Relaxed structures from a DFT study of Sc on In's site at the coherent twin boundary on (111) in InAs (F-43m)

They can include metastable forms and reference structures, such as a clean host or a free molecule. Learned potentials proposed many of the starting structures, and made any amorphous part.

A guest at one site (As120In119Sc), relaxed in r2SCAN:
240
Lattice="12.9594 -7.4821 0 0 14.9643 0 0 0 35.287" pbc="T T T"
As 6.48 -3.74 2.636
As 10.797 -3.739 2.632
As 0.003 0.001 2.64
As 4.318 0.002 2.641
As 8.639 0 2.636
As 2.161 3.739 2.64
As 6.484 3.743 2.632
As 10.8 3.742 2.636
As 0.002 7.482 2.636
As 4.319 7.482 2.636
As 8.641 7.482 2.636
As 2.161 11.219 2.632
In 8.64 -4.988 3.516
In 12.952 -4.983 3.521
In 6.479 -1.246 3.519
In 10.801 -1.245 3.516
In 4.33 2.5 3.521
In 8.642 2.493 3.516
In 2.161 6.233 3.519
In 6.48 6.237 3.516
In 10.802 6.236 3.519
In 0 9.976 3.516
In 4.322 9.976 3.516
In 2.161 13.708 3.522
As 8.636 -4.986 6.161
As 2.161 -1.231 6.167
As 6.477 -1.245 6.164
As 10.796 -1.242 6.16
As 0.014 2.487 6.167
As 4.308 2.487 6.167
As 8.646 2.497 6.161
As 2.161 6.231 6.164
As 6.485 6.239 6.16
As 10.804 6.237 6.163
As 0 9.971 6.161
As 4.322 9.971 6.161
In 10.798 -6.226 7.042
In 8.638 -2.492 7.048
In 12.951 -2.496 7.042
In 6.483 1.256 7.042
In 4.33 4.986 7.043
In 8.644 4.99 7.048
In 2.161 8.726 7.048
In 0.008 12.464 7.043
In 4.315 12.464 7.042
Sc 2.161 1.248 7.061
In 10.801 1.248 7.053
In 6.481 8.729 7.052
As 10.802 -6.232 9.699
As 8.639 -2.493 9.702
As 12.958 -2.498 9.699
As 2.16 1.247 9.691
As 10.8 1.247 9.705
As 6.478 1.25 9.699
As 4.322 4.985 9.699
As 8.641 4.989 9.702
As 2.16 8.728 9.702
As 6.48 8.729 9.705
As 0.004 12.471 9.7
As 4.316 12.47 9.699
In 8.642 -4.988 10.582
In 2.16 -1.243 10.593
In 6.477 -1.245 10.577
In 10.8 -1.249 10.582
In 0.003 2.492 10.593
In 4.316 2.492 10.593
In 8.638 2.494 10.582
In 2.16 6.232 10.577
In 6.479 6.233 10.582
In 10.802 6.237 10.577
In 0.001 9.978 10.582
In 4.319 9.977 10.582
As 8.639 -4.987 13.227
As 12.957 -4.986 13.236
As 6.479 -1.246 13.223
As 10.799 -1.246 13.227
As 4.323 2.496 13.235
As 8.641 2.495 13.227
As 2.16 6.234 13.223
As 6.481 6.236 13.227
As 10.801 6.236 13.223
As 0 9.975 13.227
As 4.32 9.975 13.227
As 2.16 13.714 13.235
In 6.479 -3.74 14.107
In 10.796 -3.739 14.111
In -0.001 -0.001 14.109
In 4.321 -0.001 14.109
In 8.638 0 14.107
In 2.16 3.742 14.109
In 6.483 3.743 14.11
In 10.8 3.742 14.107
In 0.001 7.481 14.107
In 4.319 7.481 14.107
In 8.641 7.482 14.107
In 2.16 11.219 14.111
As 6.48 -3.741 16.752
As 10.799 -3.741 16.755
As 0 0 16.755
As 4.32 0 16.755
As 8.639 0 16.752
As 2.16 3.742 16.755
As 6.481 3.742 16.755
As 10.8 3.741 16.752
As 0 7.482 16.753
As 4.32 7.482 16.752
As 8.64 7.482 16.752
As 2.16 11.222 16.755
In 10.799 -6.236 17.635
In 4.32 -2.495 17.635
In 8.638 -2.494 17.635
In 2.16 1.247 17.634
In 6.48 1.247 17.635
In 10.799 1.247 17.633
In 0 4.988 17.635
In 4.32 4.988 17.635
In 8.64 4.988 17.635
In 2.16 8.728 17.635
In 6.479 8.729 17.633
In -0.001 12.47 17.635
As 10.799 -6.235 20.281
As 4.32 -2.495 20.28
As 8.639 -2.494 20.28
As 2.16 1.247 20.28
As 6.48 1.247 20.28
As 10.799 1.247 20.279
As 0 4.988 20.28
As 4.32 4.988 20.281
As 8.64 4.988 20.281
As 2.16 8.728 20.281
As 6.48 8.729 20.279
As 0 12.47 20.281
In 8.639 -4.989 21.161
In 2.159 -1.248 21.161
In 6.479 -1.247 21.161
In 10.799 -1.247 21.161
In -0.001 2.494 21.161
In 4.319 2.494 21.161
In 8.639 2.494 21.161
In 2.159 6.234 21.161
In 6.479 6.235 21.161
In 10.799 6.235 21.162
In -0.001 9.975 21.161
In 4.319 9.975 21.161
As 8.639 -4.988 23.805
As 2.16 -1.248 23.805
As 6.479 -1.247 23.806
As 10.799 -1.247 23.805
As 0 2.494 23.805
As 4.319 2.494 23.805
As 8.639 2.494 23.805
As 2.16 6.235 23.806
As 6.479 6.235 23.805
As 10.799 6.235 23.806
As -0.001 9.975 23.805
As 4.319 9.976 23.805
In 6.479 -3.742 24.692
In 10.799 -3.742 24.691
In -0.001 -0.001 24.692
In 4.319 -0.001 24.692
In 8.639 -0.001 24.692
In 2.159 3.74 24.692
In 6.479 3.74 24.691
In 10.799 3.74 24.692
In -0.001 7.481 24.692
In 4.319 7.482 24.692
In 8.639 7.482 24.692
In 2.159 11.222 24.691
As 6.48 -3.741 27.346
As 10.8 -3.741 27.346
As 0 0 27.346
As 4.32 0 27.346
As 8.64 0 27.346
As 2.16 3.741 27.346
As 6.48 3.741 27.346
As 10.799 3.741 27.346
As 0 7.482 27.346
As 4.32 7.482 27.346
As 8.639 7.482 27.346
As 2.16 11.223 27.346
In 8.64 -4.988 28.226
In 2.16 -1.247 28.226
In 6.48 -1.247 28.226
In 10.8 -1.247 28.226
In 0 2.494 28.227
In 4.32 2.494 28.226
In 8.64 2.494 28.227
In 2.16 6.235 28.226
In 6.48 6.235 28.226
In 10.8 6.235 28.226
In 0 9.976 28.227
In 4.32 9.976 28.226
As 8.64 -4.988 30.871
As 2.16 -1.247 30.871
As 6.479 -1.247 30.87
As 10.8 -1.247 30.871
As 0 2.494 30.871
As 4.319 2.494 30.871
As 8.639 2.494 30.871
As 2.16 6.235 30.87
As 6.479 6.235 30.871
As 10.8 6.235 30.87
As 0 9.976 30.871
As 4.32 9.976 30.871
In 10.8 -6.235 31.752
In 4.32 -2.494 31.752
In 8.64 -2.494 31.751
In 2.16 1.247 31.753
In 6.479 1.247 31.752
In 10.8 1.247 31.751
In 0.001 4.988 31.752
In 4.32 4.988 31.752
In 8.64 4.988 31.751
In 2.16 8.729 31.751
In 6.48 8.729 31.751
In 0 12.471 31.752
As 10.801 -6.236 34.397
As 4.32 -2.493 34.397
As 8.639 -2.493 34.396
As 2.16 1.247 34.398
As 6.479 1.246 34.397
As 10.8 1.247 34.397
As 0.001 4.988 34.397
As 4.319 4.988 34.397
As 8.641 4.989 34.396
As 2.16 8.728 34.396
As 6.48 8.729 34.397
As 0 12.471 34.397
In 6.48 -3.741 35.278
In 10.8 -3.741 35.274
In 0.001 0.001 35.282
In 4.319 0.001 35.282
In 8.64 0.001 35.278
In 2.161 3.74 35.282
In 6.481 3.741 35.274
In 10.801 3.741 35.278
In 0 7.482 35.278
In 4.321 7.482 35.278
In 8.64 7.483 35.278
In 2.161 11.223 35.274

A guest at one site (As120In119Sc), relaxed in r2SCAN:
240
Lattice="12.9594 -7.4821 0 0 14.9643 0 0 0 35.287" pbc="T T T"
As 6.48 -3.741 2.637
As 10.8 -3.741 2.637
As 0.001 0 2.637
As 4.32 0.003 2.64
As 8.64 0 2.637
As 2.163 3.739 2.64
As 6.478 3.739 2.64
As 10.8 3.741 2.637
As 0 7.482 2.637
As 4.32 7.482 2.637
As 8.64 7.482 2.636
As 2.161 11.223 2.636
In 8.64 -4.988 3.517
In 2.162 -1.247 3.517
In 6.48 -1.247 3.517
In 10.8 -1.247 3.518
In 0.002 2.495 3.517
In 4.321 2.494 3.535
In 8.64 2.495 3.518
In 2.161 6.234 3.517
In 6.481 6.235 3.517
In 10.8 6.235 3.517
In 0.001 9.976 3.517
In 4.321 9.976 3.517
As 8.64 -4.988 6.161
As 12.957 -4.986 6.162
As 6.48 -1.25 6.162
As 10.8 -1.247 6.162
As 4.32 2.494 6.179
As 8.643 2.496 6.162
As 2.156 6.236 6.162
As 6.484 6.236 6.161
As 10.801 6.235 6.162
As 0 9.975 6.161
As 4.321 9.975 6.162
As 2.162 13.714 6.162
In 10.8 -6.236 7.047
In 8.641 -2.495 7.048
In 10.801 1.247 7.049
In 2.161 8.73 7.048
In 6.481 8.729 7.047
In 0.002 12.469 7.047
In 4.321 -2.496 7.052
In 2.148 1.24 7.055
In 6.492 1.241 7.055
In -0.001 4.988 7.053
In 4.32 5.004 7.053
In 8.643 4.989 7.053
As 4.321 -2.49 9.705
As 8.646 -2.5 9.702
As 2.159 1.247 9.707
As 6.479 1.247 9.707
As 10.806 1.244 9.702
As 0.004 4.987 9.706
As 4.32 4.989 9.705
As 8.636 4.986 9.706
As 12.954 4.982 9.701
As 2.159 8.737 9.702
As 6.482 8.737 9.701
As 10.793 8.725 9.701
In 8.641 -4.989 10.587
In 12.952 -4.996 10.58
In 6.491 -1.249 10.58
In 10.802 -1.25 10.584
Sc 4.319 2.495 10.55
In 8.646 2.485 10.58
In 2.164 6.246 10.58
In 6.476 6.246 10.58
In 10.797 6.232 10.584
In 0 9.976 10.588
In 4.32 9.98 10.583
In 2.149 13.714 10.579
As 8.64 -4.989 13.23
As 2.162 -1.245 13.226
As 6.478 -1.245 13.227
As 10.799 -1.247 13.228
As 0.002 2.494 13.227
As 4.32 2.495 13.191
As 8.637 2.494 13.227
As 2.161 6.232 13.227
As 6.479 6.232 13.227
As 10.8 6.235 13.228
As 0 9.976 13.231
As 4.32 9.976 13.227
In 6.479 -3.739 14.106
In 10.802 -3.742 14.108
In 0.001 0 14.106
In 4.32 0.011 14.11
In 8.638 0 14.107
In 2.169 3.735 14.11
In 6.47 3.736 14.111
In 10.796 3.74 14.107
In 0.001 7.48 14.107
In 4.32 7.481 14.107
In 8.638 7.479 14.107
In 2.161 11.225 14.107
As 6.48 -3.742 16.752
As 10.799 -3.741 16.753
As 0 0 16.752
As 4.319 -0.001 16.754
As 8.639 0 16.753
As 2.158 3.742 16.754
As 6.48 3.742 16.755
As 10.8 3.741 16.753
As 0 7.483 16.753
As 4.32 7.483 16.753
As 8.64 7.482 16.753
As 2.16 11.223 16.752
In 10.8 -6.236 17.634
In 8.639 -2.494 17.634
In 12.957 -2.493 17.634
In 2.159 1.247 17.633
In 6.479 1.246 17.634
In 10.799 1.247 17.634
In 4.319 4.989 17.634
In 8.641 4.989 17.634
In 2.159 8.729 17.634
In 6.479 8.728 17.634
In 0 12.47 17.634
In 4.319 12.468 17.633
As 10.799 -6.235 20.279
As 4.319 -2.494 20.279
As 8.639 -2.494 20.279
As 2.159 1.247 20.279
As 6.479 1.247 20.279
As 10.799 1.247 20.279
As 0 4.988 20.28
As 4.319 4.988 20.279
As 8.639 4.988 20.28
As 2.159 8.729 20.28
As 6.479 8.729 20.279
As 0 12.47 20.279
In 8.639 -4.988 21.161
In 2.159 -1.247 21.16
In 6.479 -1.247 21.16
In 10.798 -1.247 21.16
In -0.001 2.494 21.16
In 4.319 2.494 21.161
In 8.639 2.494 21.16
In 2.159 6.235 21.161
In 6.479 6.235 21.16
In 10.799 6.235 21.16
In -0.001 9.976 21.16
In 4.319 9.976 21.16
As 8.639 -4.988 23.805
As 2.159 -1.247 23.805
As 6.479 -1.247 23.805
As 10.799 -1.247 23.805
As -0.001 2.494 23.805
As 4.319 2.494 23.805
As 8.639 2.494 23.805
As 2.159 6.235 23.805
As 6.479 6.235 23.805
As 10.799 6.235 23.805
As -0.001 9.976 23.805
As 4.319 9.976 23.805
In 6.479 -3.741 24.691
In 10.799 -3.741 24.691
In -0.001 -0.001 24.692
In 4.319 0 24.691
In 8.638 0 24.691
In 2.159 3.741 24.692
In 6.479 3.741 24.692
In 10.799 3.741 24.691
In -0.001 7.482 24.692
In 4.319 7.482 24.692
In 8.638 7.482 24.691
In 2.159 11.223 24.691
As 6.479 -3.741 27.346
As 10.799 -3.741 27.346
As 0 0 27.346
As 4.32 0 27.346
As 8.64 0 27.346
As 2.16 3.741 27.346
As 6.48 3.741 27.346
As 10.799 3.741 27.346
As 0 7.482 27.346
As 4.32 7.482 27.346
As 8.639 7.482 27.346
As 2.16 11.223 27.346
In 8.64 -4.988 28.226
In 2.16 -1.247 28.226
In 6.48 -1.247 28.227
In 10.8 -1.247 28.227
In 0 2.494 28.227
In 4.32 2.494 28.226
In 8.64 2.494 28.227
In 2.16 6.235 28.227
In 6.48 6.236 28.227
In 10.799 6.235 28.227
In 0 9.977 28.227
In 4.32 9.977 28.227
As 8.639 -4.988 30.871
As 2.16 -1.247 30.871
As 6.48 -1.247 30.871
As 10.8 -1.247 30.871
As 0 2.494 30.871
As 4.32 2.494 30.871
As 8.639 2.494 30.871
As 2.16 6.235 30.871
As 6.479 6.235 30.871
As 10.799 6.235 30.871
As 0 9.976 30.871
As 4.32 9.976 30.871
In 10.8 -6.235 31.752
In 4.32 -2.493 31.752
In 8.64 -2.494 31.752
In 2.16 1.247 31.752
In 6.48 1.247 31.753
In 10.799 1.247 31.752
In 0 4.988 31.753
In 4.32 4.988 31.752
In 8.64 4.988 31.753
In 2.16 8.729 31.752
In 6.48 8.729 31.752
In 0 12.47 31.752
As 10.8 -6.235 34.397
As 4.32 -2.493 34.398
As 8.64 -2.494 34.397
As 2.16 1.247 34.398
As 6.48 1.247 34.398
As 10.8 1.247 34.397
As 0.001 4.987 34.398
As 4.32 4.988 34.398
As 8.639 4.987 34.398
As 2.16 8.729 34.397
As 6.48 8.729 34.397
As 0 12.47 34.397
In 6.48 -3.741 35.278
In 10.8 -3.741 35.279
In 0.001 0 35.279
In 4.32 0.001 35.281
In 8.64 0 35.279
In 2.161 3.741 35.281
In 6.48 3.741 35.281
In 10.8 3.741 35.279
In 0 7.482 35.278
In 4.32 7.482 35.279
In 8.64 7.482 35.278
In 2.161 11.223 35.278

A guest at one site (As120In119Sc), relaxed in r2SCAN:
240
Lattice="12.9594 -7.4821 0 0 14.9643 0 0 0 35.287" pbc="T T T"
As 10.795 -3.739 2.636
As 0.004 0.002 2.638
As 4.32 0.013 2.641
As 8.636 0.002 2.638
As 12.955 0.004 2.636
As 2.171 3.735 2.641
As 6.469 3.735 2.641
As 10.805 3.743 2.636
As 4.32 7.478 2.638
As 8.644 7.485 2.636
As 2.16 11.218 2.636
As 6.481 11.218 2.636
In 8.64 -4.988 3.52
In 12.958 -4.98 3.512
In 6.474 -1.253 3.512
In 10.797 -1.245 3.518
Sc 4.32 2.495 3.521
In 8.643 2.503 3.512
In 2.152 6.234 3.512
In 6.488 6.234 3.512
In 10.803 6.237 3.518
In 0.001 9.977 3.52
In 4.32 9.973 3.518
In 2.166 13.711 3.512
As 8.64 -4.987 6.163
As 2.162 -1.243 6.16
As 6.478 -1.243 6.159
As 10.8 -1.246 6.162
As 0.004 2.495 6.16
As 4.32 2.495 6.151
As 8.637 2.495 6.16
As 2.162 6.233 6.16
As 6.479 6.233 6.16
As 10.8 6.236 6.162
As 0.001 9.977 6.163
As 4.32 9.977 6.162
In 10.803 -6.233 7.046
In 4.321 -2.492 7.046
In 8.638 -2.491 7.046
In 10.797 1.249 7.046
In 0.001 4.989 7.046
In 8.64 4.989 7.047
In 2.161 8.727 7.046
In 6.48 8.727 7.046
In 0.004 12.473 7.046
In 2.166 1.251 7.058
In 6.476 1.251 7.058
In 4.321 4.984 7.057
As 10.8 -6.234 9.701
As 4.32 -2.494 9.701
As 8.639 -2.493 9.701
As 2.158 1.247 9.709
As 6.482 1.247 9.709
As 10.8 1.248 9.7
As -0.001 4.99 9.701
As 4.32 4.992 9.709
As 8.64 4.99 9.701
As 2.16 8.73 9.7
As 6.48 8.73 9.7
As 0 12.471 9.7
In 8.639 -4.987 10.581
In 12.956 -4.985 10.584
In 6.479 -1.249 10.584
In 10.798 -1.246 10.582
In 4.319 2.495 10.581
In 8.642 2.497 10.584
In 2.157 6.238 10.584
In 6.482 6.238 10.584
In 10.8 6.236 10.582
In 0 9.977 10.581
In 4.319 9.976 10.582
In 2.16 13.715 10.584
As 8.64 -4.987 13.226
As 2.16 -1.246 13.228
As 6.48 -1.246 13.228
As 10.8 -1.246 13.226
As 0 2.495 13.228
As 4.32 2.495 13.226
As 8.64 2.495 13.228
As 2.16 6.236 13.228
As 6.48 6.236 13.228
As 10.8 6.236 13.226
As 0 9.977 13.226
As 4.32 9.977 13.226
In 6.48 -3.741 14.108
In 10.799 -3.74 14.108
In 0 0.001 14.108
In 4.32 0.001 14.108
In 8.64 0.001 14.108
In 2.16 3.742 14.108
In 6.479 3.742 14.108
In 10.8 3.742 14.108
In -0.001 7.483 14.108
In 4.32 7.483 14.108
In 8.64 7.483 14.108
In 2.16 11.223 14.108
As 6.48 -3.741 16.753
As 10.799 -3.74 16.753
As 0 0.001 16.753
As 4.32 0.001 16.753
As 8.64 0.001 16.753
As 2.16 3.742 16.753
As 6.48 3.742 16.753
As 10.8 3.742 16.753
As 0 7.483 16.753
As 4.32 7.483 16.753
As 8.64 7.483 16.753
As 2.16 11.224 16.753
In 10.799 -6.235 17.634
In 4.32 -2.494 17.634
In 8.639 -2.494 17.634
In 2.16 1.247 17.635
In 6.479 1.247 17.635
In 10.799 1.247 17.634
In 0 4.988 17.634
In 4.32 4.988 17.635
In 8.639 4.989 17.634
In 2.16 8.729 17.634
In 6.479 8.729 17.634
In 0 12.471 17.634
As 10.8 -6.235 20.28
As 4.32 -2.494 20.28
As 8.64 -2.494 20.28
As 2.16 1.247 20.28
As 6.48 1.247 20.28
As 10.8 1.247 20.28
As 0 4.988 20.279
As 4.32 4.988 20.28
As 8.64 4.988 20.28
As 2.16 8.729 20.28
As 6.48 8.729 20.28
As 0 12.47 20.28
In 8.639 -4.988 21.161
In 2.16 -1.248 21.161
In 6.479 -1.247 21.161
In 10.799 -1.247 21.161
In 0 2.494 21.161
In 4.319 2.494 21.161
In 8.639 2.494 21.161
In 2.159 6.235 21.161
In 6.48 6.235 21.161
In 10.799 6.235 21.161
In 0 9.976 21.161
In 4.319 9.976 21.161
As 8.64 -4.989 23.805
As 2.16 -1.248 23.805
As 6.479 -1.248 23.805
As 10.799 -1.248 23.805
As 0 2.493 23.805
As 4.32 2.493 23.805
As 8.64 2.493 23.805
As 2.16 6.234 23.805
As 6.48 6.234 23.805
As 10.799 6.234 23.805
As 0 9.975 23.805
As 4.32 9.975 23.805
In 6.479 -3.742 24.692
In 10.799 -3.742 24.692
In 0 -0.001 24.691
In 4.319 -0.001 24.692
In 8.639 -0.001 24.691
In 2.159 3.74 24.692
In 6.479 3.74 24.692
In 10.799 3.74 24.692
In 0 7.481 24.692
In 4.319 7.481 24.691
In 8.639 7.481 24.692
In 2.159 11.222 24.692
As 6.48 -3.742 27.346
As 10.8 -3.742 27.346
As 0.001 -0.001 27.345
As 4.32 -0.001 27.346
As 8.64 -0.001 27.345
As 2.161 3.74 27.346
As 6.48 3.74 27.346
As 10.8 3.74 27.346
As 0.001 7.481 27.346
As 4.32 7.481 27.345
As 8.64 7.481 27.346
As 2.16 11.222 27.346
In 8.64 -4.989 28.226
In 2.161 -1.248 28.226
In 6.481 -1.247 28.226
In 10.8 -1.248 28.225
In 0.001 2.493 28.226
In 4.321 2.493 28.227
In 8.64 2.493 28.226
In 2.161 6.234 28.226
In 6.48 6.234 28.226
In 10.801 6.234 28.226
In 0.001 9.975 28.226
In 4.321 9.975 28.226
As 8.64 -4.989 30.87
As 2.16 -1.247 30.871
As 6.48 -1.247 30.871
As 10.799 -1.248 30.87
As 0.001 2.492 30.871
As 4.32 2.493 30.872
As 8.639 2.492 30.871
As 2.161 6.234 30.871
As 6.479 6.234 30.871
As 10.801 6.235 30.87
As 0 9.975 30.87
As 4.32 9.974 30.87
In 4.32 -2.496 31.747
In 0 4.987 31.747
In 8.641 4.987 31.747
In 10.8 -6.235 31.751
In 8.64 -2.495 31.751
In 2.161 1.247 31.755
In 6.479 1.247 31.755
In 10.8 1.247 31.751
In 4.32 4.986 31.755
In 2.16 8.728 31.752
In 6.481 8.728 31.751
In 0.001 12.469 31.752
As 10.8 -6.236 34.397
As 8.64 -2.494 34.397
As 12.956 -2.492 34.392
As 2.162 1.248 34.4
As 6.478 1.248 34.4
As 10.799 1.246 34.397
As 4.32 4.985 34.4
As 8.644 4.99 34.392
As 2.161 8.728 34.397
As 6.479 8.728 34.397
As 0 12.471 34.397
As 4.32 12.465 34.392
In 6.481 -3.742 35.277
In 10.799 -3.742 35.277
In 0.002 0.001 35.279
In 4.32 -0.01 35.281
In 8.639 0.001 35.279
In 2.152 3.746 35.281
In 6.489 3.746 35.281
In 10.801 3.74 35.277
In 0.001 7.483 35.277
In 4.32 7.48 35.28
In 8.64 7.483 35.277
In 2.16 11.223 35.277

A guest at one site (As120In119Sc), relaxed in r2SCAN:
240
Lattice="12.9594 -7.4821 0 0 14.9643 0 0 0 35.287" pbc="T T T"
As 6.48 -3.741 2.637
As 10.8 -3.741 2.637
As 0 0 2.637
As 4.32 0 2.637
As 8.64 0 2.636
As 2.16 3.741 2.637
As 6.48 3.741 2.637
As 10.8 3.742 2.637
As 0 7.483 2.637
As 4.32 7.482 2.636
As 8.64 7.482 2.637
As 2.16 11.224 2.637
In 8.641 -4.988 3.519
In 2.16 -1.247 3.519
In 6.48 -1.246 3.517
In 10.8 -1.247 3.517
In 0.001 2.494 3.519
In 4.32 2.494 3.518
In 8.64 2.494 3.517
In 2.161 6.236 3.517
In 6.48 6.236 3.517
In 10.8 6.236 3.519
In 0.001 9.977 3.518
In 4.32 9.976 3.517
As 8.641 -4.988 6.163
As 2.16 -1.246 6.163
As 6.481 -1.247 6.161
As 10.799 -1.246 6.161
As 0 2.493 6.163
As 4.319 2.494 6.163
As 8.64 2.494 6.161
As 2.161 6.236 6.161
As 6.479 6.236 6.161
As 10.801 6.236 6.163
As 0 9.978 6.163
As 4.321 9.976 6.161
In 4.321 -2.494 7.044
In 8.641 -2.494 7.048
In 6.48 1.248 7.048
In 10.801 1.248 7.049
In 0.001 4.989 7.045
In 4.321 4.988 7.048
In 8.64 4.989 7.044
In 2.161 8.73 7.048
In 6.481 8.73 7.048
In 10.801 -6.235 7.053
In 2.16 1.248 7.053
In 0.001 12.471 7.053
As 10.802 -6.236 9.707
As 4.324 -2.496 9.698
As 8.64 -2.495 9.703
As 2.158 1.246 9.707
As 6.479 1.248 9.703
As 10.801 1.248 9.703
As 0 4.993 9.698
As 4.32 4.987 9.703
As 8.636 4.986 9.698
As 2.159 8.73 9.703
As 6.481 8.73 9.703
As 0 12.473 9.706
In 8.641 -4.989 10.585
In 2.169 -1.252 10.586
In 6.481 -1.246 10.582
In 10.798 -1.247 10.582
In 0 2.504 10.586
In 4.318 2.493 10.585
In 8.64 2.493 10.582
In 2.161 6.235 10.583
In 6.479 6.236 10.582
In 10.79 6.23 10.586
In 0 9.978 10.585
In 4.32 9.975 10.582
As 8.644 -4.99 13.229
As 2.151 -1.241 13.232
As 6.485 -1.249 13.227
As 10.799 -1.241 13.227
As 0 2.483 13.232
As 4.317 2.492 13.229
As 8.635 2.491 13.227
As 2.161 6.241 13.227
As 6.475 6.233 13.227
As 10.809 6.241 13.232
As 0 9.981 13.229
As 4.325 9.973 13.227
In 6.484 -3.743 14.109
In 10.805 -3.733 14.104
Sc 0 0 14.106
In 4.323 -0.008 14.103
In 8.639 0 14.113
In 2.155 3.748 14.104
In 6.476 3.739 14.11
In 10.791 3.742 14.104
In 0 7.486 14.109
In 4.32 7.482 14.113
In 8.637 7.474 14.104
In 2.169 11.224 14.104
As 0 0 16.74
As 6.48 -3.741 16.755
As 10.801 -3.744 16.752
As 4.316 0 16.752
As 8.639 0 16.757
As 2.158 3.738 16.752
As 6.479 3.741 16.755
As 10.801 3.743 16.752
As 0 7.482 16.754
As 4.32 7.482 16.757
As 8.642 7.482 16.752
As 2.158 11.226 16.752
In 10.805 -6.239 17.643
In 4.318 -2.494 17.633
In 8.641 -2.496 17.634
In 2.154 1.243 17.643
In 6.476 1.245 17.634
In 10.8 1.25 17.634
In -0.001 4.987 17.633
In 4.317 4.985 17.634
In 8.64 4.988 17.634
In 2.159 8.732 17.633
In 6.482 8.728 17.634
In -0.001 12.476 17.643
As 10.796 -6.234 20.286
As 4.32 -2.495 20.279
As 8.639 -2.494 20.28
As 2.162 1.248 20.286
As 6.48 1.247 20.28
As 10.799 1.246 20.28
As 0 4.988 20.279
As 4.319 4.988 20.28
As 8.639 4.987 20.28
As 2.16 8.728 20.28
As 6.479 8.729 20.28
As 0 12.467 20.286
In 8.635 -4.987 21.163
In 2.16 -1.249 21.161
In 6.479 -1.247 21.161
In 10.799 -1.248 21.161
In -0.001 2.495 21.161
In 4.322 2.495 21.163
In 8.639 2.493 21.161
In 2.159 6.234 21.161
In 6.479 6.235 21.161
In 10.798 6.234 21.161
In -0.001 9.972 21.163
In 4.318 9.976 21.161
As 8.638 -4.989 23.807
As 2.159 -1.248 23.805
As 6.479 -1.248 23.805
As 10.799 -1.247 23.805
As -0.001 2.493 23.805
As 4.319 2.494 23.807
As 8.639 2.493 23.805
As 2.159 6.235 23.805
As 6.479 6.234 23.805
As 10.799 6.234 23.805
As -0.001 9.975 23.807
As 4.319 9.975 23.805
In 10.799 -3.742 24.692
In 4.319 -0.001 24.692
In 8.638 -0.001 24.692
In 2.159 3.741 24.692
In 6.479 3.74 24.693
In 10.798 3.74 24.692
In -0.001 7.481 24.693
In 4.319 7.481 24.692
In 8.638 7.481 24.692
In 2.159 11.222 24.692
In 6.478 11.223 24.693
In -0.001 14.963 24.692
As 6.479 -3.741 27.347
As 10.799 -3.741 27.346
As -0.001 0 27.346
As 4.319 0 27.346
As 8.639 0 27.346
As 2.159 3.741 27.346
As 6.479 3.741 27.347
As 10.799 3.74 27.346
As -0.001 7.481 27.347
As 4.319 7.482 27.346
As 8.639 7.482 27.346
As 2.159 11.223 27.346
In 8.639 -4.988 28.226
In 2.16 -1.247 28.227
In 6.48 -1.247 28.227
In 10.799 -1.247 28.227
In 0 2.494 28.226
In 4.32 2.494 28.226
In 8.64 2.494 28.227
In 2.16 6.235 28.227
In 6.48 6.235 28.227
In 10.799 6.235 28.227
In 0 9.976 28.227
In 4.32 9.976 28.227
As 8.639 -4.989 30.871
As 2.159 -1.247 30.871
As 6.479 -1.247 30.871
As 10.799 -1.247 30.871
As -0.001 2.494 30.871
As 4.319 2.494 30.871
As 8.639 2.494 30.871
As 2.159 6.235 30.871
As 6.479 6.235 30.871
As 10.799 6.235 30.871
As -0.001 9.976 30.871
As 4.319 9.976 30.871
In 10.799 -6.235 31.752
In 4.319 -2.494 31.752
In 8.639 -2.494 31.752
In 2.16 1.247 31.752
In 6.479 1.247 31.752
In 10.799 1.247 31.752
In 0 4.988 31.752
In 4.32 4.988 31.752
In 8.639 4.988 31.752
In 2.16 8.729 31.752
In 6.48 8.729 31.752
In 0 12.47 31.752
As 10.799 -6.235 34.397
As 4.32 -2.494 34.398
As 8.64 -2.494 34.397
As 2.16 1.247 34.397
As 6.479 1.247 34.397
As 10.799 1.247 34.397
As 0 4.988 34.398
As 4.32 4.988 34.397
As 8.639 4.988 34.398
As 2.16 8.729 34.397
As 6.48 8.729 34.397
As 0 12.47 34.397
In 6.48 -3.741 35.279
In 10.8 -3.741 35.279
In 0 0 35.279
In 4.32 0 35.279
In 8.64 0 35.278
In 2.16 3.741 35.279
In 6.48 3.741 35.279
In 10.8 3.741 35.279
In 0 7.482 35.279
In 4.32 7.482 35.278
In 8.64 7.482 35.279
In 2.16 11.223 35.279
